Relaxed structures from a DFT study of vanadium on Zr's site in free-standing monolayer 1T-ZrSe2

They can include metastable forms and reference structures, such as a clean host or a free molecule. Learned potentials proposed many of the starting structures, and made any amorphous part.

A slab (Se72VZr35, charge +2, net moment 1 μB), relaxed in HSE06:
108
Lattice="22.7534 0 0 -11.3767 19.705 0 0 0 19" pbc="T T F"
Se 18.904 4.373 7.725
Se 0.136 4.418 7.793
Se -1.924 7.688 7.803
Se -0.012 10.975 7.847
Se 20.912 0.85 7.852
Se 17.022 1.065 7.868
Se 3.926 4.413 7.925
Se 15.158 4.359 7.925
Se 17.047 7.649 7.893
Se 1.971 7.691 7.855
Se 5.758 7.672 7.937
Se 7.622 10.938 7.937
Se -3.831 10.969 7.891
Se 3.828 10.954 7.886
Se 5.699 14.21 7.91
Se 9.507 14.209 7.947
Se -1.936 14.263 7.918
Se 1.876 14.252 7.887
Se 7.592 17.409 7.898
Se -0.04 17.533 7.949
Se 3.767 17.511 7.904
Se 9.417 1.099 8.023
Se 13.235 1.09 7.958
Se 7.586 4.362 8.044
Se 11.367 4.366 7.995
Se 9.495 7.647 8
Se 13.268 7.646 7.967
Se 11.381 10.932 7.985
Se 15.15 10.948 7.952
Se -5.741 14.277 7.977
Se 13.257 14.258 8.025
Se 11.392 17.471 7.961
Se -3.86 17.552 8.016
Se -7.666 17.632 8.148
Se 5.535 1.057 8.162
Se 1.521 1.105 8.517
Zr 20.801 3.285 9.084
Zr -0.028 6.631 9.3
Zr 7.587 19.672 9.347
Zr 17.053 3.243 9.435
Zr -3.794 6.569 9.405
Zr -1.902 9.874 9.402
Zr 1.88 9.895 9.392
Zr -0.016 13.153 9.441
Zr 3.768 13.151 9.433
Zr 13.273 3.268 9.528
Zr 2.088 3.625 9.479
Zr 15.184 6.543 9.5
Zr 3.879 6.715 9.484
Zr 13.279 9.821 9.537
Zr 17.061 9.839 9.48
Zr 5.71 9.889 9.49
Zr -3.798 13.129 9.48
Zr 7.556 13.086 9.495
Zr 15.16 13.096 9.541
Zr 9.371 16.274 9.546
Zr -1.917 16.424 9.518
Zr 1.864 16.418 9.481
Zr 5.634 16.419 9.454
V 11.137 19.215 9.458
Zr 0.009 19.698 9.539
Zr 3.797 19.681 9.485
Zr 7.598 0.003 9.601
Zr 9.502 3.288 9.593
Zr 7.632 6.575 9.59
Zr 11.403 6.557 9.558
Zr 9.507 9.837 9.561
Zr 11.389 13.098 9.571
Zr -5.697 16.395 9.572
Zr 5.752 3.291 9.671
Zr 13.292 16.357 9.708
Zr -7.55 19.658 9.898
Se 0.209 1.863 10.428
Se -1.84 5.323 10.823
Se 19.127 2.192 10.864
Se -0.009 8.745 10.939
Se 15.238 2.173 11.044
Se 17.136 5.43 10.993
Se 1.861 5.603 11.041
Se -3.751 8.704 10.982
Se 3.766 8.816 11.04
Se -1.897 12.021 11.007
Se 1.877 12.038 10.993
Se -0.01 15.305 11.046
Se 3.773 15.31 11.027
Se 5.706 18.601 11.006
Se 9.451 18.592 11.036
Se 11.411 2.174 11.118
Se 5.669 5.55 11.119
Se 9.503 5.479 11.146
Se 13.314 5.455 11.091
Se 11.396 8.749 11.118
Se 15.205 8.729 11.065
Se 7.568 8.789 11.099
Se -5.67 12.008 11.061
Se 9.446 12.034 11.095
Se 13.282 12.013 11.114
Se 5.66 12.061 11.052
Se -3.799 15.303 11.089
Se 7.526 15.315 11.091
Se 11.295 15.274 11.133
Se -9.755 18.555 11.125
Se -1.906 18.589 11.118
Se 1.898 18.591 11.065
Se 7.611 2.187 11.188
Se 3.748 2.329 11.175
Se -7.571 15.279 11.172
Se -5.673 18.563 11.275

A slab (Se72VZr35, charge +2, net moment 1 μB), relaxed in HSE06:
108
Lattice="22.7534 0 0 -11.3767 19.705 0 0 0 19" pbc="T T F"
Se 9.468 1.126 7.85
Se 13.286 1.127 7.85
Se -1.91 14.199 7.846
Se 1.911 14.199 7.846
Se 0.001 17.527 7.813
Se 1.172 1.186 7.945
Se 21.575 1.186 7.946
Se 7.54 4.37 7.948
Se 11.377 4.389 7.925
Se 15.214 4.371 7.948
Se -3.808 10.926 7.925
Se 0 10.915 7.914
Se 3.809 10.926 7.925
Se -5.738 14.204 7.908
Se 5.739 14.204 7.908
Se -3.826 17.513 7.863
Se 3.828 17.513 7.862
Se 5.574 1.05 7.99
Se 17.181 1.051 7.99
Se 3.694 4.317 8.023
Se 19.058 4.318 8.023
Se 5.673 7.645 7.956
Se 17.08 7.646 7.956
Se -1.884 7.657 7.988
Se 1.884 7.656 7.988
Se 9.471 7.665 7.961
Se 13.282 7.665 7.961
Se 7.597 10.948 7.975
Se 15.157 10.948 7.975
Se 11.377 10.965 7.995
Se 9.499 14.26 8.013
Se 13.255 14.26 8.013
Se -7.633 17.595 8.033
Se 7.634 17.596 8.033
Se -0.001 4.48 8.082
Se 11.377 17.618 8.164
Zr 7.665 0.013 9.396
Zr 15.089 0.013 9.396
Zr 0.001 13.143 9.415
Zr -5.659 16.324 9.43
Zr 5.66 16.324 9.43
Zr -1.889 16.403 9.358
Zr 1.891 16.403 9.358
Zr 0 19.701 9.395
Zr 5.667 3.284 9.533
Zr 9.479 3.307 9.487
Zr 13.274 3.307 9.487
Zr 17.086 3.285 9.533
Zr -3.807 6.603 9.522
Zr 3.807 6.602 9.521
Zr 7.58 6.558 9.52
Zr 11.377 6.572 9.504
Zr 15.173 6.558 9.52
Zr 9.48 9.837 9.541
Zr 13.273 9.837 9.541
Zr -1.894 9.864 9.504
Zr 1.895 9.864 9.503
Zr 5.702 9.86 9.523
Zr 17.051 9.861 9.523
Zr -3.777 13.102 9.453
Zr 3.778 13.103 9.453
Zr 0 6.632 9.619
Zr 7.605 13.125 9.559
Zr 11.377 13.118 9.58
Zr 15.149 13.125 9.559
Zr 9.503 16.404 9.596
Zr 13.251 16.406 9.597
Zr -1.84 3.385 9.701
Zr 1.838 3.384 9.701
Zr 7.358 19.565 9.75
Zr -7.358 19.564 9.75
V 11.375 19.61 9.826
Se 0.001 15.348 10.948
Se 7.597 2.147 11.025
Se 15.157 2.148 11.025
Se 11.377 2.152 10.999
Se -1.889 12.09 11.027
Se 1.89 12.09 11.027
Se -3.761 15.342 10.989
Se 3.762 15.342 10.989
Se -1.881 18.593 10.959
Se 1.882 18.593 10.959
Se 3.749 2.15 11.082
Se 19.004 2.15 11.084
Se 5.679 5.457 11.086
Se 9.478 5.452 11.066
Se 13.275 5.452 11.066
Se 17.074 5.458 11.087
Se 7.575 8.743 11.087
Se 11.377 8.734 11.094
Se 15.179 8.743 11.087
Se -3.785 8.76 11.082
Se 3.785 8.76 11.082
Se 0 8.858 11.116
Se -5.655 12.046 11.067
Se 5.656 12.046 11.067
Se 9.473 12.031 11.122
Se 13.28 12.031 11.122
Se -7.537 15.33 11.095
Se 7.538 15.33 11.094
Se -5.55 18.536 11.134
Se 5.55 18.536 11.134
Se -9.512 18.707 11.091
Se 9.512 18.706 11.093
Se -0.001 2.08 11.187
Se -1.892 5.531 11.183
Se 1.892 5.53 11.182
Se 11.377 15.326 11.173

A slab (Se72VZr35, charge +1, net moment 2 μB), relaxed in HSE06:
108
Lattice="22.7534 0 0 -11.3767 19.705 0 0 0 19" pbc="T T F"
Se 17.03 1.136 7.723
Se 21.043 1.163 7.81
Se 7.606 17.36 7.81
Se 3.751 17.519 7.826
Se 13.277 1.107 7.895
Se 0.084 4.437 7.878
Se 3.847 4.408 7.933
Se 11.389 4.39 7.949
Se 15.179 4.393 7.901
Se 18.972 4.427 7.854
Se -1.892 7.695 7.896
Se 1.922 7.68 7.913
Se 5.721 7.656 7.938
Se 17.055 7.701 7.933
Se 3.801 10.922 7.903
Se 7.609 10.89 7.942
Se -3.818 10.98 7.944
Se -0.022 10.963 7.9
Se 9.512 14.091 7.934
Se 1.865 14.232 7.873
Se 5.694 14.154 7.88
Se -1.939 14.257 7.934
Se -0.041 17.53 7.907
Se 5.678 1.102 8.009
Se 9.477 1.105 7.951
Se 1.985 1.164 7.95
Se 7.605 4.389 7.97
Se 9.502 7.662 7.987
Se 13.279 7.677 7.971
Se 11.389 10.953 8.033
Se 15.137 11.001 8.004
Se -5.746 14.281 8.017
Se -3.861 17.532 7.983
Se -7.743 17.505 8.145
Se 13.224 14.382 8.165
Se 11.157 17.806 8.545
Zr 18.944 0.053 9.073
Zr -1.83 3.251 9.344
Zr 5.619 16.421 9.333
Zr 15.162 0.002 9.419
Zr 17.108 3.313 9.407
Zr 3.743 13.132 9.418
Zr 1.87 16.421 9.431
Zr 7.554 0.028 9.542
Zr 11.36 0.012 9.484
V 0.254 0.438 9.503
Zr 5.722 3.287 9.545
Zr 9.506 3.284 9.517
Zr 13.306 3.278 9.48
Zr 1.97 3.415 9.5
Zr 11.398 6.545 9.538
Zr -3.753 6.556 9.458
Zr -0.015 6.6 9.457
Zr 3.812 6.602 9.499
Zr 7.607 6.552 9.549
Zr 15.189 6.574 9.496
Zr -5.671 9.844 9.516
Zr 5.661 9.806 9.5
Zr -1.91 9.875 9.482
Zr 1.871 9.864 9.451
Zr 7.494 12.98 9.5
Zr -0.031 13.143 9.462
Zr -3.815 13.162 9.519
Zr 9.276 16.067 9.5
Zr -1.902 16.441 9.505
Zr 9.501 9.808 9.582
Zr 13.286 9.83 9.569
Zr -7.58 13.132 9.581
Zr -5.685 16.474 9.594
Zr 3.731 0.041 9.658
Zr 11.41 13.077 9.667
Zr -9.427 16.432 9.927
Se 9.84 18.565 10.456
Se 5.842 18.643 10.835
Se 19.031 2.047 10.856
Se 15.241 2.165 10.983
Se 17.113 5.422 11.017
Se -1.886 5.469 10.992
Se -3.782 8.76 11.049
Se -0.002 8.782 11.031
Se 1.884 12.06 11.013
Se 0.009 15.338 11.029
Se 3.79 15.339 10.967
Se 1.959 18.609 10.996
Se 7.611 2.209 11.104
Se 11.418 2.184 11.056
Se 0.014 2.302 11.053
Se 3.8 2.292 11.123
Se 13.316 5.45 11.066
Se 1.893 5.536 11.068
Se 5.689 5.506 11.087
Se 9.505 5.463 11.1
Se 11.393 8.732 11.127
Se 15.202 8.73 11.093
Se 3.769 8.783 11.062
Se 7.558 8.753 11.097
Se 5.626 12.035 11.058
Se 9.41 12.008 11.12
Se -5.68 12.052 11.105
Se -1.893 12.057 11.051
Se -3.785 15.341 11.099
Se 7.446 15.284 11.066
Se -5.651 18.644 11.147
Se -1.858 18.621 11.067
Se 13.296 12.008 11.174
Se 11.232 15.268 11.191
Se -9.514 18.805 11.192
Se -7.532 15.316 11.277

A slab (Se72VZr35, net moment 1 μB), relaxed in HSE06:
108
Lattice="22.7534 0 0 -11.3767 19.705 0 0 0 19" pbc="T T F"
Se 5.661 1.084 7.932
Se 9.472 1.089 7.934
Se 13.279 1.09 7.934
Se 17.089 1.085 7.928
Se 0.002 4.366 7.93
Se 3.772 4.36 7.931
Se 7.577 4.375 7.929
Se 11.376 4.377 7.929
Se 15.175 4.376 7.928
Se 18.98 4.363 7.927
Se -1.891 7.655 7.943
Se 1.891 7.655 7.943
Se 5.679 7.66 7.936
Se 9.478 7.666 7.931
Se 13.275 7.667 7.931
Se 17.074 7.661 7.936
Se -3.79 10.948 7.942
Se 0 10.944 7.944
Se 3.79 10.948 7.942
Se 7.584 10.959 7.937
Se 11.377 10.96 7.934
Se 15.17 10.96 7.937
Se -5.692 14.241 7.944
Se -1.898 14.232 7.943
Se 1.897 14.232 7.943
Se 5.693 14.241 7.943
Se 9.489 14.269 7.941
Se 13.265 14.27 7.943
Se -7.6 17.518 7.942
Se -3.802 17.515 7.942
Se 0 17.514 7.939
Se 3.802 17.515 7.94
Se 7.601 17.517 7.938
Se 1.784 1.027 7.987
Se 20.969 1.028 7.979
Se 11.377 17.655 8.008
Zr 3.751 -0.001 9.499
Zr 7.57 0.002 9.497
Zr 11.377 0.001 9.495
Zr 15.185 0.002 9.496
Zr 19.002 0.003 9.49
Zr 1.873 3.243 9.492
Zr 20.877 3.239 9.485
Zr 5.672 3.275 9.484
Zr 9.475 3.282 9.489
Zr 13.276 3.282 9.489
Zr 17.077 3.278 9.48
Zr -0.001 6.548 9.508
Zr -3.783 6.551 9.496
Zr 3.784 6.552 9.496
Zr 7.58 6.565 9.489
Zr 11.377 6.568 9.488
Zr 15.173 6.567 9.489
Zr -1.896 9.846 9.505
Zr 1.895 9.846 9.504
Zr -5.687 9.85 9.498
Zr 5.687 9.851 9.498
Zr 9.482 9.858 9.491
Zr 13.271 9.86 9.492
Zr -7.59 13.148 9.499
Zr -3.796 13.139 9.504
Zr 0.001 13.135 9.504
Zr 3.797 13.139 9.503
Zr 7.592 13.148 9.496
Zr 11.376 13.158 9.493
Zr -5.699 16.431 9.509
Zr -1.9 16.423 9.503
Zr 1.899 16.424 9.502
Zr 5.698 16.431 9.507
Zr -9.493 16.456 9.523
Zr 9.491 16.459 9.521
V 11.378 19.692 9.494
Se -0.001 2.049 10.997
Se 15.179 2.192 11.049
Se 9.479 5.473 11.049
Se 13.274 5.473 11.049
Se 17.068 5.463 11.05
Se -9.589 18.679 11.016
Se 9.591 18.682 11.011
Se 3.78 2.184 11.058
Se 7.576 2.191 11.051
Se 11.377 2.192 11.051
Se 18.974 2.183 11.053
Se -1.891 5.439 11.057
Se 1.89 5.441 11.059
Se 5.685 5.464 11.051
Se -3.794 8.747 11.059
Se 0 8.747 11.064
Se 3.794 8.747 11.058
Se 7.587 8.756 11.053
Se 11.376 8.76 11.051
Se 15.167 8.756 11.053
Se -5.697 12.047 11.059
Se -1.898 12.04 11.063
Se 1.899 12.04 11.063
Se 5.697 12.047 11.058
Se 9.483 12.05 11.054
Se 13.27 12.049 11.055
Se -7.599 15.344 11.071
Se -3.797 15.331 11.064
Se 0.001 15.329 11.062
Se 3.798 15.331 11.063
Se 7.6 15.345 11.069
Se 11.376 15.337 11.073
Se -5.712 18.621 11.063
Se -1.903 18.617 11.057
Se 1.903 18.617 11.056
Se 5.714 18.623 11.058

A slab (Se72VZr35, net moment 3 μB), relaxed in HSE06:
108
Lattice="22.7534 0 0 -11.3767 19.705 0 0 0 19" pbc="T T F"
Se 5.675 1.079 7.93
Se 9.476 1.083 7.933
Se 13.276 1.083 7.933
Se 17.077 1.08 7.929
Se -0.001 4.381 7.932
Se 3.775 4.376 7.925
Se 7.581 4.377 7.914
Se 11.376 4.375 7.916
Se 15.171 4.377 7.914
Se 18.976 4.376 7.925
Se -1.886 7.666 7.948
Se 1.885 7.666 7.948
Se 5.677 7.668 7.931
Se 9.476 7.667 7.917
Se 13.275 7.667 7.917
Se 17.075 7.668 7.931
Se 7.577 10.958 7.936
Se 11.376 10.953 7.921
Se 15.175 10.958 7.936
Se 9.475 14.251 7.939
Se 13.277 14.251 7.939
Se -7.587 17.513 7.946
Se 7.586 17.513 7.945
Se 1.836 1.057 7.956
Se 20.915 1.057 7.955
Se -3.785 10.954 7.953
Se -0.001 10.951 7.962
Se 3.784 10.955 7.953
Se -5.685 14.242 7.958
Se -1.896 14.231 7.964
Se 1.895 14.232 7.964
Se 5.684 14.242 7.958
Se -3.8 17.505 7.955
Se 0 17.506 7.953
Se 3.799 17.505 7.955
Se 11.376 17.582 7.966
V 0 0.004 9.499
Zr 3.714 0.002 9.499
Zr 7.555 0.002 9.499
Zr 11.376 0.002 9.5
Zr 15.198 0.002 9.5
Zr 19.038 0.002 9.498
Zr -1.857 3.217 9.488
Zr 1.856 3.217 9.489
Zr 5.665 3.272 9.464
Zr 9.473 3.28 9.476
Zr 13.28 3.28 9.476
Zr 17.088 3.273 9.464
Zr -3.777 6.545 9.494
Zr 0 6.544 9.524
Zr 3.777 6.545 9.494
Zr 7.575 6.566 9.475
Zr 11.377 6.57 9.473
Zr 15.178 6.567 9.475
Zr -1.898 9.846 9.52
Zr 1.897 9.846 9.52
Zr -5.689 9.854 9.5
Zr 5.688 9.854 9.5
Zr 9.479 9.863 9.481
Zr 13.274 9.863 9.48
Zr -3.802 13.142 9.525
Zr 0 13.139 9.529
Zr 3.801 13.142 9.525
Zr -7.6 13.163 9.506
Zr 7.6 13.163 9.506
Zr 11.377 13.165 9.475
Zr -5.712 16.436 9.536
Zr -1.904 16.428 9.524
Zr 1.903 16.428 9.524
Zr 5.711 16.436 9.535
Zr -9.52 16.492 9.511
Zr 9.519 16.491 9.511
Se 0 2.126 11.032
Se 7.577 2.203 11.044
Se 11.377 2.203 11.047
Se 15.177 2.203 11.045
Se 5.692 5.466 11.042
Se 9.481 5.477 11.036
Se 13.273 5.477 11.037
Se 17.062 5.466 11.042
Se 7.592 8.754 11.048
Se 11.377 8.758 11.04
Se 15.162 8.754 11.048
Se -9.539 18.652 11.043
Se 9.54 18.652 11.042
Se 3.79 2.195 11.054
Se 18.963 2.195 11.053
Se -1.9 5.458 11.06
Se 1.901 5.458 11.06
Se -3.799 8.75 11.064
Se 0 8.755 11.079
Se 3.8 8.75 11.064
Se -5.699 12.04 11.069
Se -1.899 12.042 11.084
Se 1.9 12.042 11.084
Se 5.699 12.04 11.069
Se 9.491 12.043 11.052
Se 13.262 12.043 11.052
Se -7.6 15.333 11.075
Se -3.795 15.332 11.086
Se 0 15.334 11.085
Se 3.796 15.332 11.086
Se 7.601 15.333 11.075
Se 11.377 15.327 11.067
Se -5.701 18.629 11.069
Se -1.9 18.626 11.067
Se 1.9 18.626 11.067
Se 5.702 18.629 11.069

A slab (Se72VZr35, charge -1, net moment 2 μB), relaxed in r2SCAN+rVV10:
108
Lattice="22.7573 0 0 -11.3786 19.7084 0 0 0 19" pbc="T T F"
Se 5.673 1.081 7.93
Se 9.477 1.082 7.933
Se 13.28 1.082 7.933
Se 17.084 1.08 7.931
Se 0 4.374 7.947
Se 3.769 4.372 7.934
Se 7.581 4.377 7.914
Se 11.379 4.374 7.914
Se 15.177 4.376 7.914
Se 18.988 4.372 7.934
Se 5.675 7.667 7.932
Se 9.477 7.667 7.912
Se 13.28 7.666 7.912
Se 17.082 7.667 7.931
Se 7.576 10.959 7.93
Se 11.379 10.954 7.91
Se 15.181 10.96 7.93
Se 9.476 14.254 7.925
Se 13.281 14.255 7.925
Se -7.584 17.522 7.938
Se 7.585 17.522 7.939
Se 11.379 17.592 7.946
Se 1.827 1.054 7.963
Se 20.928 1.056 7.964
Se -1.882 7.662 7.956
Se 1.882 7.662 7.956
Se 0 10.949 7.965
Se -3.782 10.954 7.953
Se 3.783 10.954 7.953
Se -5.684 14.244 7.952
Se -1.895 14.233 7.963
Se 1.895 14.233 7.964
Se 5.682 14.246 7.952
Se -3.799 17.509 7.954
Se 0 17.509 7.953
Se 3.799 17.51 7.954
V 0.001 -0.001 9.497
Zr 3.717 -0.002 9.502
Zr 7.559 0.001 9.501
Zr 11.379 0 9.502
Zr 15.199 0.001 9.504
Zr 19.036 0.003 9.501
Zr -1.851 3.21 9.512
Zr 1.851 3.212 9.511
Zr 5.663 3.272 9.466
Zr 9.473 3.28 9.478
Zr 13.282 3.28 9.478
Zr 17.091 3.276 9.466
Zr -3.776 6.542 9.5
Zr 0 6.541 9.541
Zr 3.778 6.543 9.501
Zr 7.576 6.566 9.476
Zr 11.379 6.571 9.469
Zr 15.18 6.568 9.475
Zr -1.898 9.844 9.527
Zr 1.898 9.843 9.526
Zr -5.689 9.854 9.499
Zr 5.69 9.855 9.501
Zr 9.481 9.865 9.474
Zr 13.277 9.866 9.473
Zr -3.803 13.143 9.524
Zr 0 13.138 9.532
Zr 3.802 13.142 9.526
Zr -7.601 13.167 9.5
Zr 7.603 13.167 9.497
Zr 11.377 13.168 9.458
Zr -5.715 16.437 9.533
Zr -1.906 16.428 9.524
Zr 1.903 16.428 9.524
Zr 5.712 16.435 9.533
Zr 9.522 16.501 9.494
Zr 13.228 16.495 9.491
Se 7.579 2.199 11.048
Se 11.379 2.2 11.049
Se 15.178 2.201 11.048
Se 5.696 5.464 11.048
Se 9.483 5.476 11.037
Se 13.274 5.477 11.037
Se 17.061 5.464 11.048
Se 7.596 8.755 11.047
Se 11.379 8.759 11.035
Se 15.162 8.754 11.046
Se 9.496 12.047 11.044
Se 13.261 12.045 11.044
Se -9.553 18.654 11.037
Se 9.551 18.654 11.038
Se 0 2.115 11.055
Se 3.794 2.187 11.062
Se 18.963 2.187 11.063
Se -1.903 5.455 11.076
Se 1.903 5.455 11.075
Se -3.803 8.75 11.069
Se 3.803 8.75 11.07
Se 0 8.754 11.09
Se -5.703 12.042 11.068
Se -1.901 12.042 11.088
Se 1.901 12.042 11.088
Se 5.704 12.042 11.068
Se -7.609 15.337 11.067
Se -3.798 15.332 11.087
Se 0 15.334 11.087
Se 3.799 15.332 11.088
Se 7.61 15.337 11.067
Se 11.379 15.333 11.054
Se -5.707 18.627 11.071
Se -1.902 18.626 11.07
Se 1.9 18.625 11.07
Se 5.705 18.628 11.072

A slab (Se72VZr35, charge -1, net moment 2 μB), relaxed in HSE06:
108
Lattice="22.7534 0 0 -11.3767 19.705 0 0 0 19" pbc="T T F"
Se 5.676 1.081 7.931
Se 9.477 1.083 7.935
Se 13.276 1.083 7.935
Se 17.077 1.081 7.933
Se 0 4.38 7.943
Se 3.774 4.376 7.931
Se 7.582 4.377 7.916
Se 11.377 4.375 7.917
Se 15.172 4.377 7.917
Se 18.979 4.376 7.932
Se 5.676 7.667 7.934
Se 9.477 7.666 7.917
Se 13.276 7.665 7.917
Se 17.077 7.667 7.935
Se 7.576 10.956 7.935
Se 11.377 10.951 7.917
Se 15.177 10.957 7.935
Se 9.474 14.249 7.932
Se 13.278 14.25 7.933
Se -7.583 17.515 7.944
Se 7.584 17.515 7.944
Se 1.839 1.061 7.96
Se 20.914 1.061 7.961
Se -1.884 7.663 7.956
Se 1.884 7.663 7.956
Se 0 10.949 7.965
Se -3.783 10.953 7.954
Se 3.783 10.953 7.955
Se -5.683 14.242 7.956
Se -1.895 14.231 7.965
Se 1.895 14.231 7.965
Se 5.682 14.242 7.956
Se -3.798 17.505 7.956
Se 0 17.506 7.955
Se 3.798 17.506 7.956
Se 11.376 17.582 7.962
V 0 0 9.498
Zr 3.714 -0.001 9.5
Zr 7.556 0.001 9.5
Zr 11.377 0 9.501
Zr 15.198 0.001 9.501
Zr 19.037 0.001 9.501
Zr -1.857 3.215 9.5
Zr 1.856 3.216 9.498
Zr 5.664 3.271 9.464
Zr 9.472 3.279 9.476
Zr 13.279 3.279 9.477
Zr 17.087 3.273 9.466
Zr -3.777 6.543 9.5
Zr 0 6.542 9.535
Zr 3.778 6.543 9.499
Zr 7.575 6.565 9.476
Zr 11.377 6.569 9.472
Zr 15.177 6.566 9.476
Zr -1.898 9.844 9.524
Zr 1.897 9.843 9.524
Zr -5.688 9.852 9.5
Zr 5.688 9.853 9.5
Zr 9.479 9.862 9.476
Zr 13.274 9.864 9.477
Zr -3.801 13.14 9.524
Zr 0 13.137 9.529
Zr 3.801 13.14 9.524
Zr -7.599 13.163 9.501
Zr 7.6 13.163 9.5
Zr 11.375 13.164 9.466
Zr -5.712 16.435 9.534
Zr -1.904 16.427 9.524
Zr 1.902 16.427 9.524
Zr 5.709 16.433 9.534
Zr -9.521 16.488 9.501
Zr 9.518 16.492 9.502
Se 0 2.122 11.039
Se 7.578 2.2 11.044
Se 11.376 2.2 11.046
Se 15.175 2.2 11.045
Se 5.694 5.463 11.043
Se 9.481 5.474 11.035
Se 13.272 5.475 11.036
Se 17.059 5.463 11.044
Se 7.593 8.753 11.046
Se 11.376 8.757 11.035
Se 15.16 8.753 11.046
Se 9.492 12.043 11.044
Se 13.261 12.042 11.044
Se -9.54 18.645 11.039
Se 9.539 18.645 11.04
Se 3.793 2.191 11.055
Se 18.96 2.19 11.057
Se -1.902 5.456 11.068
Se 1.902 5.455 11.067
Se -3.801 8.749 11.066
Se 3.801 8.749 11.065
Se 0 8.754 11.084
Se -5.701 12.039 11.066
Se -1.9 12.04 11.083
Se 1.9 12.04 11.084
Se 5.7 12.039 11.066
Se -7.602 15.33 11.069
Se -3.795 15.328 11.084
Se 0 15.331 11.084
Se 3.796 15.328 11.084
Se 7.602 15.33 11.068
Se 11.377 15.325 11.057
Se -5.701 18.625 11.068
Se -1.9 18.623 11.066
Se 1.899 18.622 11.066
Se 5.7 18.625 11.069

A slab (Se72VZr35, charge -2, net moment 3 μB), relaxed in r2SCAN+rVV10:
108
Lattice="22.7573 0 0 -11.3786 19.7084 0 0 0 19" pbc="T T F"
Se 1.853 1.071 7.912
Se 5.677 1.075 7.924
Se 9.478 1.077 7.926
Se 13.277 1.078 7.923
Se 17.082 1.076 7.92
Se 20.905 1.072 7.912
Se 0.001 4.379 7.934
Se 3.77 4.378 7.924
Se 7.581 4.377 7.899
Se 11.378 4.373 7.896
Se 15.178 4.377 7.896
Se 18.989 4.379 7.922
Se 5.673 7.671 7.925
Se 9.476 7.669 7.897
Se 13.282 7.669 7.897
Se 17.085 7.672 7.927
Se 7.572 10.96 7.926
Se 11.38 10.956 7.898
Se 15.186 10.961 7.929
Se 9.472 14.253 7.921
Se 13.287 14.255 7.924
Se -7.584 17.519 7.936
Se 7.586 17.519 7.93
Se 11.379 17.568 7.91
Se -1.879 7.668 7.962
Se 1.879 7.667 7.959
Se -3.778 10.958 7.964
Se -0.001 10.953 7.98
Se 3.778 10.957 7.959
Se -5.678 14.247 7.964
Se -1.895 14.232 7.981
Se 1.892 14.232 7.977
Se 5.678 14.247 7.958
Se -3.8 17.502 7.963
Se -0.001 17.501 7.959
Se 3.799 17.502 7.956
Zr 5.647 3.258 9.446
Zr 17.105 3.264 9.442
Zr 11.379 6.57 9.448
Zr 11.377 13.184 9.446
V -0.001 0.001 9.494
Zr 7.539 0.001 9.501
Zr 11.378 0 9.498
Zr 15.218 0 9.494
Zr 19.094 0.003 9.491
Zr -1.833 3.174 9.495
Zr 1.831 3.173 9.495
Zr 9.468 3.276 9.46
Zr 13.287 3.275 9.458
Zr -3.769 6.528 9.499
Zr 0.002 6.524 9.549
Zr 3.771 6.528 9.498
Zr 7.57 6.562 9.461
Zr 15.186 6.565 9.46
Zr -1.898 9.838 9.541
Zr 1.899 9.838 9.537
Zr -5.689 9.855 9.502
Zr 5.689 9.855 9.499
Zr 9.48 9.869 9.461
Zr 13.277 9.872 9.462
Zr -3.807 13.145 9.542
Zr 3.809 13.146 9.536
Zr -7.608 13.181 9.502
Zr 7.61 13.18 9.496
Zr -1.91 16.434 9.539
Zr 1.909 16.433 9.535
Zr 5.728 16.449 9.546
Zr 9.544 16.537 9.492
Zr 13.207 16.533 9.492
Zr -7.719 19.706 9.496
Zr 0.001 13.139 9.551
Zr -5.73 16.447 9.553
Se 7.578 2.207 11.039
Se 11.38 2.207 11.037
Se 15.179 2.206 11.034
Se 5.7 5.461 11.037
Se 9.485 5.476 11.02
Se 13.272 5.476 11.018
Se 17.057 5.459 11.037
Se 7.601 8.752 11.038
Se 11.378 8.756 11.02
Se 15.157 8.75 11.04
Se 9.5 12.044 11.037
Se 13.256 12.042 11.038
Se 0 2.14 11.076
Se 3.792 2.189 11.059
Se 18.965 2.188 11.055
Se -1.906 5.451 11.071
Se 1.907 5.452 11.07
Se -3.807 8.747 11.074
Se 3.807 8.748 11.071
Se 0.001 8.751 11.101
Se -5.707 12.038 11.076
Se -1.902 12.041 11.104
Se 1.904 12.04 11.101
Se 5.707 12.039 11.071
Se -7.613 15.333 11.073
Se -3.799 15.334 11.103
Se 0.002 15.337 11.101
Se 3.801 15.334 11.097
Se 7.612 15.334 11.067
Se 11.378 15.332 11.056
Se -9.527 18.638 11.076
Se -5.707 18.635 11.072
Se -1.899 18.633 11.073
Se 1.901 18.632 11.069
Se 5.704 18.634 11.067
Se 9.524 18.638 11.073
